Relaxed structures: Cmcm Fe3Al2Si4(001) on Im-3m W(110)

4 cells of Fe3Al2Si4(001) on 13 of W(110), with [3-10] along [1-1-5]; the film is strained by +3.7% and +0.9% in the plane and −1.0% along its normal. The learned potential PET-MAD placed the film on the substrate, for up to three pairs of terminations. DFT then relaxed up to 6 Å on each side of the interface, with the rest of the substrate held and the rest of the film rigid, and the same atoms of each slab alone.

The interface (24 Al, 36 Fe, 48 Si and 78 W atoms), relaxed in r2SCAN+rVV10:
186
Lattice="-6.3832 -5.1584 0 8.2069 -7.7376 0 0 0 40.32" pbc="T T F"
W 2.736 -11.604 6.992
W -0.911 -9.024 6.992
W 1.825 -9.024 6.992
W 4.56 -9.024 6.992
W -4.559 -6.445 6.992
W -1.823 -6.445 6.992
W 0.913 -6.445 6.992
W 3.648 -6.445 6.992
W 6.384 -6.445 6.992
W -2.735 -3.866 6.992
W 0.001 -3.866 6.992
W 2.736 -3.866 6.992
W -0.911 -1.287 6.992
W 0.913 -10.315 9.143
W 3.649 -10.315 9.143
W -2.734 -7.736 9.143
W 0.001 -7.736 9.143
W 2.737 -7.736 9.143
W 5.473 -7.736 9.143
W -6.382 -5.157 9.143
W -3.646 -5.157 9.143
W -0.911 -5.157 9.143
W 1.825 -5.157 9.143
W 4.561 -5.157 9.143
W -1.823 -2.578 9.143
W 0.913 -2.578 9.143
W 2.736 -11.606 11.371
W -0.912 -9.027 11.371
W 1.824 -9.027 11.371
W 4.559 -9.027 11.371
W -4.559 -6.448 11.371
W -1.824 -6.448 11.371
W 0.912 -6.448 11.371
W 3.647 -6.448 11.371
W 6.383 -6.448 11.371
W -2.736 -3.869 11.371
W 0 -3.869 11.371
W 2.736 -3.869 11.371
W -0.912 -1.29 11.371
W 0.906 -10.323 13.612
W 3.648 -10.32 13.604
W -2.746 -7.74 13.617
W -0.008 -7.741 13.604
W 2.73 -7.74 13.606
W 5.467 -7.738 13.615
W -3.654 -5.161 13.614
W -0.917 -5.159 13.611
W 1.815 -5.158 13.613
W 4.546 -5.159 13.606
W -1.824 -2.576 13.606
W 0.908 -2.583 13.617
W -0.003 -0.003 13.619
W 2.735 -11.615 15.847
W 1.829 -9.053 15.815
W -0.929 -9.032 15.821
W 4.569 -9.018 15.837
W -1.837 -6.457 15.842
W 0.886 -6.471 15.83
W 3.612 -6.459 15.834
W -2.727 -3.845 15.822
W 6.369 -6.452 15.852
W -4.551 -6.449 15.854
W -0.011 -3.871 15.85
W 2.709 -3.879 15.866
W -0.901 -1.272 15.862
W 3.684 -10.321 18.039
W -0.052 -7.821 18.01
W 2.673 -7.831 18.03
W -0.959 -5.166 18.014
W -3.59 -5.114 18.004
W 4.506 -5.115 18.005
W 0.909 -10.328 18.075
W 5.414 -7.686 18.075
W 1.752 -5.295 18.101
W -6.32 -5.142 18.105
W 0.916 -2.648 18.088
W -1.77 -2.502 18.121
W -2.786 -7.717 18.169
Si 3.618 -6.518 19.862
Si -4.454 -6.36 19.926
Si 2.485 -11.21 20.042
Si 6.774 -8.351 20.032
Si -0.262 -6.442 20.022
Si -2.41 -3.822 20.047
Si 5.873 -5.602 20.084
Si 2.11 -3.927 20.104
Al 4.262 -9.309 20.35
Al 1.211 -8.848 20.506
Al -1.757 -8.533 20.474
Al -0.11 -2.72 20.688
Fe -2.346 -5.903 20.851
Fe 1.734 -6.407 20.974
Fe -5.963 -5.38 21.229
Fe 5.18 -7.331 21.263
Si -0.216 -5.22 22.2
Si -3.901 -4.448 22.236
Fe 2.665 -10.548 22.283
Fe -0.802 -9.898 22.312
Si 3.496 -5.678 22.321
Fe 1.77 -4.109 22.345
Fe -1.814 -3.582 22.323
Si 0.7 -11.66 22.383
Si 3.069 -8.135 22.355
Si -4.211 -6.916 22.359
Si -1.475 -1.197 22.45
Si -0.525 -7.589 22.619
Fe 1.448 -6.607 23.492
Fe -2.207 -6.014 23.459
Al 4.681 -9.852 23.618
Al -2.615 -8.553 23.641
Fe 5.093 -7.269 23.586
Fe -5.854 -5.349 23.58
Al 1.139 -9.208 23.687
Al 0.175 -2.769 23.686
Si 2.666 -11.027 24.641
Si 5.409 -5.187 24.646
Si 1.745 -4.562 24.641
Si -1.901 -3.929 24.617
Si 6.966 -7.211 24.947
Si 3.326 -6.558 24.917
Si -0.329 -5.913 24.906
Si -3.97 -5.287 24.911
Al 4.901 -8.397 25.854
Al 1.254 -7.752 25.854
Al -2.394 -7.108 25.854
Al 0.342 -1.304 25.854
Fe 0.895 -10.303 26.009
Fe 3.631 -4.5 26.009
Fe -0.017 -3.855 26.009
Fe -3.664 -3.211 26.009
Si 2.572 -11.733 27.237
Si 2.87 -9.354 27.238
Si -0.778 -8.709 27.238
Fe 6.904 -7.663 27.237
Fe 3.256 -7.018 27.237
Fe -0.391 -6.373 27.237
Si 5.308 -5.93 27.237
Fe -4.039 -5.728 27.237
Si 1.66 -5.285 27.237
Si -1.987 -4.641 27.237
Si 1.958 -2.906 27.238
Si -1.69 -2.261 27.238
Fe 0.899 -10.314 28.467
Fe 3.634 -4.511 28.467
Fe -0.013 -3.866 28.467
Fe -3.661 -3.221 28.467
Al 4.903 -8.396 28.619
Al 1.256 -7.752 28.619
Al -2.392 -7.107 28.619
Al 0.344 -1.304 28.619
Si 6.967 -7.244 29.569
Si 3.32 -6.599 29.569
Si -0.328 -5.955 29.569
Si -3.975 -5.31 29.569
Si 2.665 -11.035 29.839
Si 5.4 -5.232 29.839
Si 1.753 -4.587 29.839
Si -1.895 -3.942 29.839
Al 4.728 -9.852 30.729
Al 1.08 -9.207 30.729
Al -2.567 -8.562 30.729
Al 0.168 -2.759 30.729
Fe 5.087 -7.284 30.895
Fe 1.439 -6.639 30.895
Fe -2.208 -5.994 30.895
Fe -5.856 -5.349 30.895
Fe 2.729 -10.578 32.101
Fe -0.918 -9.933 32.101
Fe 1.817 -4.13 32.101
Fe -1.83 -3.485 32.101
Si 6.738 -8.844 32.165
Si 3.09 -8.199 32.165
Si -0.557 -7.554 32.165
Si -4.205 -6.91 32.165
Si 0.705 -11.556 32.508
Si 3.441 -5.753 32.508
Si -0.206 -5.108 32.508
Si -3.854 -4.463 32.508
Fe 5.079 -7.357 33.181
Fe 1.431 -6.712 33.181
Fe -2.216 -6.067 33.181
Fe -5.864 -5.423 33.181
Al 4.704 -9.774 33.42
Al 1.057 -9.13 33.42
Al -2.591 -8.485 33.42
Al 0.145 -2.682 33.42

The strained slab of Cmcm Fe3Al2Si4(001) alone (24 Al, 36 Fe and 48 Si atoms), relaxed in r2SCAN+rVV10:
108
Lattice="-6.3832 -5.1584 0 8.2069 -7.7376 0 0 0 26.88" pbc="T T F"
Si 6.965 -7.65 6.638
Si 3.314 -7.017 6.642
Si -0.326 -6.347 6.634
Si -3.98 -5.73 6.643
Si 2.703 -11.058 6.681
Si 5.439 -5.256 6.681
Si 1.788 -4.613 6.68
Si -1.853 -3.966 6.682
Al 4.78 -9.804 7.514
Al 1.133 -9.159 7.515
Al -2.517 -8.515 7.514
Al 0.222 -2.71 7.519
Fe 5.15 -7.281 7.822
Fe 1.501 -6.638 7.824
Fe -2.143 -5.992 7.822
Fe -5.794 -5.346 7.823
Si 0.744 -11.617 8.993
Fe 2.78 -10.634 9.049
Fe -0.868 -9.99 9.048
Si 3.48 -5.815 8.992
Si -0.167 -5.169 8.996
Si -3.815 -4.525 8.991
Fe 1.868 -4.185 9.049
Fe -1.78 -3.541 9.049
Si 3.167 -8.264 9.075
Si -0.482 -7.619 9.067
Si -4.127 -6.974 9.077
Si -1.394 -1.17 9.072
Fe 5.146 -7.311 10.25
Fe -5.796 -5.376 10.25
Fe 1.499 -6.666 10.251
Fe -2.149 -6.021 10.25
Al 4.784 -9.887 10.412
Al 1.135 -9.241 10.411
Al -2.51 -8.597 10.411
Al 0.223 -2.793 10.412
Si 2.721 -11.047 11.364
Si 5.456 -5.245 11.364
Si 1.809 -4.599 11.364
Si -1.839 -3.955 11.364
Si 7.024 -7.253 11.642
Si 3.377 -6.607 11.642
Si -0.27 -5.963 11.642
Si -3.918 -5.318 11.642
Al 4.957 -8.439 12.582
Al 1.31 -7.794 12.582
Al -2.338 -7.149 12.582
Al 0.398 -1.346 12.582
Fe 0.951 -10.345 12.736
Fe 3.687 -4.542 12.736
Fe 0.04 -3.897 12.736
Fe -3.608 -3.252 12.736
Si 2.628 -11.775 13.965
Si 2.926 -9.396 13.966
Si -0.722 -8.751 13.966
Fe 6.96 -7.704 13.965
Fe 3.312 -7.06 13.965
Fe -0.335 -6.415 13.965
Si 5.364 -5.972 13.965
Fe -3.983 -5.77 13.965
Si 1.716 -5.327 13.965
Si -1.931 -4.683 13.965
Si 2.014 -2.948 13.966
Si -1.634 -2.303 13.966
Fe 0.955 -10.356 15.195
Fe 3.691 -4.553 15.195
Fe 0.043 -3.908 15.195
Fe -3.604 -3.263 15.195
Al 4.96 -8.438 15.347
Al 1.312 -7.793 15.347
Al -2.336 -7.149 15.347
Al 0.4 -1.345 15.347
Si 7.024 -7.286 16.296
Si 3.376 -6.641 16.296
Si -0.271 -5.996 16.296
Si -3.919 -5.351 16.296
Si 2.721 -11.077 16.567
Si 5.457 -5.274 16.567
Si 1.809 -4.629 16.567
Si -1.839 -3.984 16.567
Al 4.784 -9.893 17.457
Al 1.136 -9.249 17.457
Al -2.511 -8.604 17.457
Al 0.224 -2.801 17.457
Fe 5.143 -7.325 17.622
Fe 1.496 -6.681 17.622
Fe -2.152 -6.036 17.622
Fe -5.799 -5.391 17.622
Fe 2.785 -10.619 18.829
Fe -0.862 -9.975 18.829
Fe 1.873 -4.171 18.829
Fe -1.774 -3.527 18.829
Si 3.146 -8.241 18.893
Si -0.501 -7.596 18.893
Si -4.149 -6.952 18.893
Si -1.413 -1.148 18.893
Si 0.762 -11.598 19.236
Si 3.497 -5.795 19.236
Si -0.15 -5.15 19.236
Si -3.798 -4.505 19.236
Fe 5.135 -7.399 19.909
Fe 1.487 -6.754 19.909
Fe -2.16 -6.109 19.909
Fe -5.808 -5.465 19.909
Al 4.76 -9.816 20.148
Al 1.113 -9.171 20.148
Al -2.535 -8.527 20.148
Al 0.201 -2.723 20.148

The interface (24 Al, 36 Fe, 48 Si and 78 W atoms), relaxed in r2SCAN+rVV10:
186
Lattice="-6.3832 -5.1584 0 8.2069 -7.7376 0 0 0 40.32" pbc="T T F"
W 2.736 -11.604 6.993
W -0.911 -9.024 6.993
W 1.825 -9.024 6.993
W 4.56 -9.024 6.993
W -4.559 -6.445 6.993
W -1.823 -6.445 6.993
W 0.913 -6.445 6.993
W 3.648 -6.445 6.993
W 6.384 -6.445 6.993
W -2.735 -3.866 6.993
W 0.001 -3.866 6.993
W 2.736 -3.866 6.993
W -0.911 -1.287 6.993
W 0.913 -10.315 9.144
W 3.649 -10.315 9.144
W -2.734 -7.736 9.144
W 0.001 -7.736 9.144
W 2.737 -7.736 9.144
W 5.473 -7.736 9.144
W -6.382 -5.157 9.144
W -3.646 -5.157 9.144
W -0.911 -5.157 9.144
W 1.825 -5.157 9.144
W 4.561 -5.157 9.144
W -1.823 -2.578 9.144
W 0.913 -2.578 9.144
W 2.736 -11.606 11.372
W -0.912 -9.027 11.372
W 1.824 -9.027 11.372
W 4.559 -9.027 11.372
W -4.559 -6.448 11.372
W -1.824 -6.448 11.372
W 0.912 -6.448 11.372
W 3.647 -6.448 11.372
W 6.383 -6.448 11.372
W -2.736 -3.869 11.372
W 0 -3.869 11.372
W 2.736 -3.869 11.372
W -0.912 -1.29 11.372
W 0.9 -10.31 13.603
W 3.638 -10.312 13.611
W -2.732 -7.744 13.61
W 0.002 -7.732 13.623
W 2.729 -7.731 13.621
W 5.461 -7.739 13.609
W -3.648 -5.168 13.6
W -0.91 -5.165 13.615
W 1.82 -5.164 13.626
W 4.545 -5.157 13.616
W -1.831 -2.586 13.604
W 0.911 -2.591 13.608
W -0.001 -0.003 13.59
W 2.715 -11.619 15.8
W -4.551 -6.453 15.81
W 6.364 -6.458 15.793
W -1.817 -6.447 15.85
W -2.756 -3.883 15.829
W -0.926 -1.3 15.811
W -0.915 -8.995 15.852
W 1.81 -9.005 15.866
W 4.535 -9.03 15.865
W 3.633 -6.456 15.866
W 0.905 -6.434 15.925
W 0.016 -3.877 15.855
W 2.731 -3.877 15.881
W 3.584 -10.425 18.043
W 0.89 -10.323 17.958
W -0.989 -5.118 18.05
W 4.58 -5.144 17.98
W -1.83 -2.577 17.957
W 0.938 -2.517 18.049
W -0.031 -0.038 17.966
W 2.709 -7.778 18.134
W -2.708 -7.683 18.074
W 5.479 -7.728 18.12
W -3.716 -5.223 18.056
W 1.854 -5.141 18.243
W -0.017 -7.735 18.267
Fe 4.567 -9.314 19.858
Fe 1.78 -9.313 19.963
Fe -2.21 -9.038 20.042
Al -2.725 -3.839 20.013
Al 0.919 -11.729 20.107
Al 3.896 -6.424 20.101
Fe 0.125 -3.325 20.072
Al 0.116 -5.718 20.233
Si -1.287 -1.405 20.161
Si -4.067 -7.325 20.364
Si -0.221 -8.145 20.946
Si 3.139 -10.977 21.023
Fe -5.639 -5.681 21.013
Fe -1.989 -6.396 21.074
Si 2.204 -4.601 21.171
Fe 1.79 -6.979 21.31
Fe 5.55 -7.558 21.431
Si 3.392 -8.553 21.523
Si -0.649 -10.413 21.59
Si -1.31 -3.907 21.868
Fe 5.028 -10.187 22.402
Al -3.617 -5.015 22.403
Fe 1.366 -9.454 22.467
Fe -2.235 -8.862 22.477
Fe 0.666 -3.157 22.486
Al 1.156 -12.074 22.69
Al 3.732 -6.232 22.739
Al 0.294 -5.667 22.77
Si -1.945 -6.753 23.425
Si 0.847 -1.066 23.422
Si 5.414 -8.075 23.585
Si 1.742 -7.49 23.599
Si 3.313 -9.483 23.845
Si -0.377 -8.753 23.812
Si -1.238 -2.304 23.775
Si 2.441 -2.99 23.855
Al -3.309 -3.579 24.692
Al 1.226 -10.582 24.779
Al 3.986 -4.781 24.819
Al 0.347 -4.12 24.808
Fe 7.318 -8.049 24.931
Fe -0.051 -6.722 24.934
Fe -3.674 -6.075 24.907
Fe 3.628 -7.391 24.96
Fe 3.246 -9.867 26.159
Fe -0.401 -9.222 26.159
Si 5.298 -8.779 26.159
Si 1.65 -8.134 26.159
Si -1.997 -7.489 26.159
Si 5.595 -6.399 26.159
Si 1.948 -5.754 26.159
Si -1.7 -5.11 26.159
Si -5.347 -4.465 26.159
Fe 2.334 -3.419 26.159
Fe -1.313 -2.774 26.159
Si 0.738 -1.686 26.159
Fe 7.272 -8.005 27.389
Fe 3.625 -7.36 27.389
Fe -0.023 -6.715 27.389
Fe -3.671 -6.07 27.389
Al 1.246 -10.6 27.54
Al 3.982 -4.797 27.54
Al 0.334 -4.152 27.54
Al -3.313 -3.507 27.54
Si 3.313 -9.433 28.485
Si -0.334 -8.788 28.485
Si 2.402 -2.985 28.485
Si -1.246 -2.34 28.485
Si 5.394 -8.062 28.732
Si 1.746 -7.417 28.732
Si -1.901 -6.772 28.732
Si 0.835 -0.969 28.732
Al 1.073 -12.057 29.686
Al 3.809 -6.254 29.686
Al 0.162 -5.609 29.686
Al -3.486 -4.965 29.686
Fe 5.078 -10.134 29.837
Fe 1.43 -9.489 29.837
Fe -2.217 -8.844 29.837
Fe 0.518 -3.041 29.837
Si 3.106 -11.083 31.026
Si -0.542 -10.438 31.026
Si 2.194 -4.635 31.026
Si -1.454 -3.99 31.026
Si 3.41 -8.634 31.062
Si -0.237 -7.989 31.062
Fe 5.45 -7.633 31.053
Si -3.885 -7.345 31.062
Fe 1.803 -6.988 31.053
Fe -1.845 -6.343 31.053
Fe -5.492 -5.699 31.053
Si -1.149 -1.541 31.062
Fe 5.091 -10.111 32.25
Fe 1.443 -9.466 32.25
Fe -2.204 -8.821 32.25
Fe 0.532 -3.018 32.25
Al 1.077 -11.981 32.572
Al 3.812 -6.178 32.572
Al 0.165 -5.533 32.572
Al -3.483 -4.888 32.572
Si 3.248 -9.878 33.398
Si -0.4 -9.233 33.398
Si 5.37 -8.113 33.379
Si 1.722 -7.468 33.379
Si -1.925 -6.823 33.379
Si 2.336 -3.43 33.398
Si -1.312 -2.785 33.398
Si 0.81 -1.02 33.379

The strained slab of Cmcm Fe3Al2Si4(001) alone (24 Al, 36 Fe and 48 Si atoms), relaxed in r2SCAN+rVV10:
108
Lattice="-6.3832 -5.1584 0 8.2069 -7.7376 0 0 0 26.88" pbc="T T F"
Al 1.014 -12.039 6.651
Al 3.749 -6.236 6.651
Al 0.102 -5.591 6.651
Al -3.546 -4.946 6.651
Fe 5.041 -10.264 6.997
Fe 1.393 -9.619 6.997
Fe -2.254 -8.974 6.997
Fe 0.481 -3.171 6.997
Si 3.406 -8.633 7.658
Si -0.242 -7.988 7.658
Si -3.889 -7.343 7.658
Si -1.154 -1.54 7.658
Si 3.041 -11.123 7.85
Si -0.607 -10.478 7.85
Si 2.129 -4.675 7.85
Si -1.518 -4.03 7.85
Fe 5.428 -7.664 7.989
Fe 1.781 -7.019 7.989
Fe -1.867 -6.375 7.989
Fe -5.514 -5.73 7.989
Fe 5.043 -10.173 9.229
Fe 1.396 -9.528 9.229
Fe -2.252 -8.883 9.229
Fe 0.484 -3.08 9.229
Al 1.047 -12.085 9.368
Al 3.782 -6.282 9.368
Al 0.135 -5.637 9.368
Al -3.513 -4.992 9.368
Si 5.361 -8.113 10.266
Si 1.713 -7.468 10.266
Si -1.934 -6.823 10.266
Si 0.802 -1.02 10.266
Si 3.279 -9.452 10.564
Si -0.368 -8.808 10.564
Si 2.367 -3.005 10.564
Si -1.28 -2.36 10.564
Al 1.21 -10.627 11.505
Al 3.946 -4.824 11.505
Al 0.298 -4.179 11.505
Al -3.349 -3.534 11.505
Fe 7.244 -8.044 11.684
Fe 3.597 -7.399 11.684
Fe -0.051 -6.754 11.684
Fe -3.698 -6.109 11.684
Fe 3.213 -9.882 12.908
Fe -0.435 -9.237 12.908
Si 5.264 -8.794 12.908
Si 1.617 -8.15 12.908
Si -2.031 -7.505 12.908
Si 5.562 -6.415 12.909
Si 1.914 -5.77 12.909
Si -1.733 -5.125 12.909
Si -5.381 -4.48 12.909
Fe 2.301 -3.434 12.908
Fe -1.346 -2.789 12.908
Si 0.705 -1.702 12.908
Fe 7.239 -8.02 14.138
Fe 3.591 -7.375 14.138
Fe -0.056 -6.73 14.138
Fe -3.704 -6.086 14.138
Al 1.213 -10.616 14.29
Al 3.948 -4.812 14.29
Al 0.301 -4.168 14.29
Al -3.347 -3.523 14.29
Si 3.28 -9.448 15.234
Si -0.367 -8.803 15.234
Si 2.368 -3 15.234
Si -1.279 -2.355 15.234
Si 5.361 -8.077 15.481
Si 1.713 -7.432 15.481
Si -1.935 -6.787 15.481
Si 0.801 -0.984 15.481
Al 1.04 -12.073 16.435
Al 3.776 -6.27 16.435
Al 0.128 -5.625 16.435
Al -3.519 -4.98 16.435
Fe 5.044 -10.149 16.586
Fe 1.397 -9.504 16.586
Fe -2.251 -8.859 16.586
Fe 0.485 -3.056 16.586
Si 3.072 -11.098 17.775
Si -0.575 -10.454 17.775
Si 3.377 -8.65 17.811
Si -0.271 -8.005 17.811
Fe 5.417 -7.648 17.802
Si -3.918 -7.36 17.811
Fe 1.769 -7.003 17.802
Fe -1.878 -6.359 17.802
Fe -5.526 -5.714 17.802
Si 2.16 -4.65 17.775
Si -1.487 -4.006 17.775
Si -1.183 -1.557 17.811
Fe 5.058 -10.126 19
Fe 1.41 -9.481 19
Fe -2.237 -8.837 19
Fe 0.498 -3.034 19
Al 1.043 -11.996 19.322
Al 3.779 -6.193 19.322
Al 0.131 -5.548 19.322
Al -3.516 -4.904 19.322
Si 3.214 -9.893 20.147
Si -0.433 -9.248 20.147
Si 5.337 -8.128 20.128
Si 1.689 -7.483 20.128
Si -1.959 -6.838 20.128
Si 2.302 -3.445 20.147
Si -1.345 -2.8 20.147
Si 0.777 -1.035 20.128

The interface (24 Al, 36 Fe, 48 Si and 78 W atoms), relaxed in r2SCAN+rVV10:
186
Lattice="-6.3832 -5.1584 0 8.2069 -7.7376 0 0 0 40.32" pbc="T T F"
W 2.736 -11.604 6.723
W -0.911 -9.024 6.723
W 1.825 -9.024 6.723
W 4.56 -9.024 6.723
W -4.559 -6.445 6.723
W -1.823 -6.445 6.723
W 0.913 -6.445 6.723
W 3.648 -6.445 6.723
W 6.384 -6.445 6.723
W -2.735 -3.866 6.723
W 0.001 -3.866 6.723
W 2.736 -3.866 6.723
W -0.911 -1.287 6.723
W 0.913 -10.315 8.874
W 3.649 -10.315 8.874
W -2.734 -7.736 8.874
W 0.001 -7.736 8.874
W 2.737 -7.736 8.874
W 5.473 -7.736 8.874
W -6.382 -5.157 8.874
W -3.646 -5.157 8.874
W -0.911 -5.157 8.874
W 1.825 -5.157 8.874
W 4.561 -5.157 8.874
W -1.823 -2.578 8.874
W 0.913 -2.578 8.874
W 2.736 -11.606 11.102
W -0.912 -9.027 11.102
W 1.824 -9.027 11.102
W 4.559 -9.027 11.102
W -4.559 -6.448 11.102
W -1.824 -6.448 11.102
W 0.912 -6.448 11.102
W 3.647 -6.448 11.102
W 6.383 -6.448 11.102
W -2.736 -3.869 11.102
W 0 -3.869 11.102
W 2.736 -3.869 11.102
W -0.912 -1.29 11.102
W 0.909 -10.321 13.342
W 3.648 -10.322 13.342
W 5.481 -7.751 13.345
W -2.739 -7.734 13.337
W -0.003 -7.738 13.335
W 2.733 -7.747 13.342
W -3.649 -5.154 13.348
W -0.912 -5.158 13.344
W 1.823 -5.157 13.335
W 4.559 -5.163 13.328
W 0.908 -2.573 13.344
W -1.828 -2.58 13.351
W 0.004 -0.007 13.35
W 3.648 -6.48 15.544
W 2.747 -3.845 15.544
W 2.735 -11.608 15.573
W -0.912 -9.018 15.555
W 1.83 -9.022 15.575
W 4.553 -9.044 15.608
W -4.557 -6.466 15.612
W -1.834 -6.452 15.57
W 0.903 -6.458 15.551
W 6.389 -6.463 15.559
W -2.735 -3.868 15.595
W 0.005 -3.846 15.568
W -0.907 -1.304 15.631
W 4.497 -5.236 17.671
W -0.852 -5.122 17.707
W 1.85 -5.133 17.666
W 0.904 -10.325 17.752
W 3.649 -10.304 17.827
W -0.008 -7.782 17.8
W 5.488 -7.806 17.809
W -3.701 -5.185 17.792
W 0.002 -0.016 17.812
W 2.677 -7.779 17.878
W -1.833 -2.585 17.914
W 0.976 -2.512 17.922
W -2.727 -7.78 17.956
Si 0.752 -6.117 19.582
Si 4.186 -6.759 19.692
Si -2.15 -5.357 19.714
Si 0.971 -11.61 19.811
Al -0.75 -9.625 19.802
Fe 4.516 -9.09 19.882
Fe -1.052 -1.147 19.896
Al 2.842 -4.407 20.079
Al -0.16 -3.674 20.056
Al -4.277 -3.794 20.152
Fe -3.391 -7.142 20.267
Fe 0.739 -8.022 20.601
Si 1.06 -1.02 20.629
Si 2.458 -9.649 21.214
Si -2.38 -2.549 21.455
Si 6.073 -7.717 21.563
Si -1.085 -6.481 21.643
Fe 2.006 -12.074 21.659
Si 2.593 -7.208 21.672
Fe 4.523 -5.934 21.715
Fe 1.006 -5.375 21.727
Fe -2.856 -4.934 21.753
Si -1.336 -8.868 22.036
Si 1.498 -2.98 22.003
Fe 4.241 -8.594 22.723
Fe -0.395 -1.562 22.684
Al 0.389 -10.533 22.877
Fe 0.617 -7.918 22.932
Fe -2.909 -7.383 22.903
Al -0.765 -4.07 22.909
Al 3.858 -11.132 22.987
Al 2.962 -4.736 23.073
Si 1.823 -12.405 23.91
Si 4.6 -6.517 23.93
Si 0.901 -5.859 23.979
Si -2.742 -5.278 23.976
Si -4.811 -6.61 24.109
Si 6.11 -8.552 24.183
Si 2.495 -7.895 24.232
Si -1.122 -7.247 24.287
Al 4.066 -9.745 25.173
Al 0.419 -9.1 25.173
Al 3.155 -3.296 25.173
Al -0.493 -2.652 25.173
Fe 6.444 -6.492 25.327
Fe 2.796 -5.848 25.327
Fe -0.851 -5.203 25.327
Fe -4.499 -4.558 25.327
Si 2.035 -10.701 26.556
Fe 6.069 -9.01 26.556
Fe 2.422 -8.365 26.556
Fe -1.226 -7.72 26.556
Si 4.473 -7.278 26.556
Si 0.826 -6.633 26.556
Si -2.822 -5.988 26.556
Si 4.771 -4.898 26.556
Si 1.123 -4.253 26.556
Si -2.524 -3.608 26.556
Fe 1.51 -1.917 26.556
Si -0.086 -0.185 26.556
Fe 6.447 -6.503 27.786
Fe 2.8 -5.858 27.786
Fe -0.848 -5.214 27.786
Fe -4.495 -4.569 27.786
Al 4.069 -9.744 27.938
Al 0.421 -9.099 27.938
Al 3.157 -3.296 27.938
Al -0.491 -2.651 27.938
Si 6.133 -8.579 28.878
Si 2.485 -7.934 28.878
Si -1.163 -7.29 28.878
Si 1.573 -1.486 28.878
Si 1.834 -12.361 29.146
Si 4.57 -6.557 29.146
Si 0.922 -5.913 29.146
Si -2.725 -5.268 29.146
Al 3.896 -11.19 30.104
Al 0.249 -10.546 30.104
Al 2.984 -4.742 30.104
Al -0.663 -4.098 30.104
Fe 4.249 -8.627 30.205
Fe 0.601 -7.983 30.205
Fe -3.046 -7.338 30.205
Fe -0.31 -1.535 30.205
Fe 1.892 -11.948 31.437
Fe 4.628 -6.144 31.437
Fe 0.98 -5.5 31.437
Fe -2.667 -4.855 31.437
Si 2.262 -9.612 31.562
Si -1.386 -8.967 31.562
Si 6.239 -7.841 31.606
Si 2.592 -7.196 31.606
Si -1.056 -6.551 31.606
Si -4.703 -5.906 31.606
Si 1.35 -3.164 31.562
Si -2.298 -2.519 31.562
Fe 4.259 -8.701 32.545
Fe 0.612 -8.056 32.545
Fe -3.036 -7.411 32.545
Fe -0.3 -1.608 32.545
Al 3.889 -11.19 32.975
Al 0.242 -10.545 32.975
Al 2.977 -4.742 32.975
Al -0.67 -4.097 32.975
Si 1.786 -12.582 33.662
Si 4.522 -6.778 33.662
Si 0.874 -6.133 33.662
Si -2.773 -5.489 33.662

The strained slab of Cmcm Fe3Al2Si4(001) alone (24 Al, 36 Fe and 48 Si atoms), relaxed in r2SCAN+rVV10:
108
Lattice="-6.3832 -5.1584 0 8.2069 -7.7376 0 0 0 28" pbc="T T F"
Si 1.776 -12.63 6.804
Si 4.512 -6.827 6.804
Si 0.864 -6.182 6.804
Si -2.783 -5.537 6.804
Al 3.869 -11.198 7.462
Al 0.221 -10.553 7.462
Al 2.957 -4.75 7.462
Al -0.691 -4.106 7.462
Fe 4.234 -8.725 8.016
Fe 0.587 -8.08 8.016
Fe -3.061 -7.435 8.016
Fe -0.325 -1.632 8.016
Si 2.237 -9.646 8.89
Si -1.41 -9.001 8.891
Si 6.23 -7.853 8.902
Si 2.582 -7.209 8.903
Si -1.065 -6.564 8.902
Si -4.713 -5.92 8.903
Si 1.326 -3.198 8.89
Si -2.322 -2.553 8.891
Fe 1.883 -11.979 9.083
Fe 4.618 -6.176 9.083
Fe 0.971 -5.531 9.083
Fe -2.677 -4.886 9.083
Fe 4.239 -8.621 10.322
Fe 0.591 -7.976 10.322
Fe -3.057 -7.331 10.322
Fe -0.321 -1.528 10.322
Al 3.888 -11.177 10.4
Al 0.24 -10.533 10.4
Al 2.976 -4.729 10.4
Al -0.672 -4.085 10.4
Si 1.822 -12.361 11.375
Si 4.557 -6.558 11.375
Si 0.91 -5.913 11.375
Si -2.738 -5.268 11.375
Si 6.123 -8.555 11.667
Si 2.475 -7.911 11.667
Si -1.172 -7.266 11.667
Si -4.82 -6.621 11.667
Al 4.057 -9.746 12.616
Al 0.409 -9.101 12.616
Al 3.145 -3.298 12.616
Al -0.503 -2.653 12.616
Fe 6.434 -6.494 12.771
Fe 2.786 -5.849 12.771
Fe -0.861 -5.204 12.771
Fe -4.508 -4.559 12.771
Si 2.025 -10.703 14
Fe 6.059 -9.011 13.999
Fe 2.412 -8.367 13.999
Fe -1.236 -7.722 13.999
Si 4.463 -7.279 13.999
Si 0.816 -6.634 13.999
Si -2.832 -5.989 13.999
Si 4.761 -4.899 14
Si 1.113 -4.255 14
Si -2.534 -3.61 14
Fe 1.5 -1.919 13.999
Si -0.096 -0.186 13.999
Fe 6.438 -6.505 15.229
Fe 2.79 -5.86 15.229
Fe -0.858 -5.215 15.229
Fe -4.505 -4.57 15.229
Al 4.059 -9.745 15.381
Al 0.411 -9.1 15.381
Al 3.147 -3.297 15.381
Al -0.5 -2.652 15.381
Si 6.123 -8.581 16.322
Si 2.475 -7.936 16.322
Si -1.172 -7.291 16.322
Si 1.563 -1.488 16.322
Si 1.824 -12.362 16.589
Si 4.56 -6.559 16.589
Si 0.912 -5.914 16.589
Si -2.735 -5.269 16.589
Al 3.887 -11.192 17.547
Al 0.239 -10.547 17.547
Al 2.975 -4.744 17.547
Al -0.673 -4.099 17.547
Fe 4.239 -8.629 17.649
Fe 0.592 -7.984 17.649
Fe -3.056 -7.339 17.649
Fe -0.32 -1.536 17.649
Fe 1.882 -11.949 18.88
Fe 4.618 -6.146 18.88
Fe 0.97 -5.501 18.88
Fe -2.677 -4.856 18.88
Si 2.252 -9.613 19.005
Si -1.396 -8.969 19.005
Si 6.229 -7.842 19.049
Si 2.582 -7.197 19.049
Si -1.066 -6.553 19.049
Si -4.713 -5.908 19.049
Si 1.34 -3.165 19.005
Si -2.307 -2.521 19.005
Fe 4.25 -8.703 19.988
Fe 0.602 -8.058 19.988
Fe -3.046 -7.413 19.988
Fe -0.31 -1.61 19.988
Al 3.88 -11.191 20.419
Al 0.232 -10.546 20.419
Al 2.968 -4.743 20.419
Al -0.68 -4.098 20.419
Si 1.776 -12.583 21.106
Si 4.512 -6.78 21.106
Si 0.865 -6.135 21.106
Si -2.783 -5.49 21.106
